Relaxed surfaces of Bi2VTe4 (R-3m)

Miller indices refer to the conventional cell with roughly a = 4.3 Å, c = 41.4 Å. A slab's termination, or an adsorbate's site, needn't be the most stable one. Unless it was free, the lattice is the bulk crystal's, which may come from another functional.

A (0001) slab (2 Bi, 4 Te and 1 V atoms, net moment 3 μB), relaxed in r2SCAN+rVV10:
7
Lattice="4.2985 0 0 -2.1493 3.7226 0 0 0 25.2757" pbc="T T F"
Te 0 0 7.285
Bi 0 2.482 9.014
Te 2.149 1.241 11.17
V 0 0 12.638
Te 0 2.482 14.106
Bi 2.149 1.241 16.262
Te 0 0 17.991
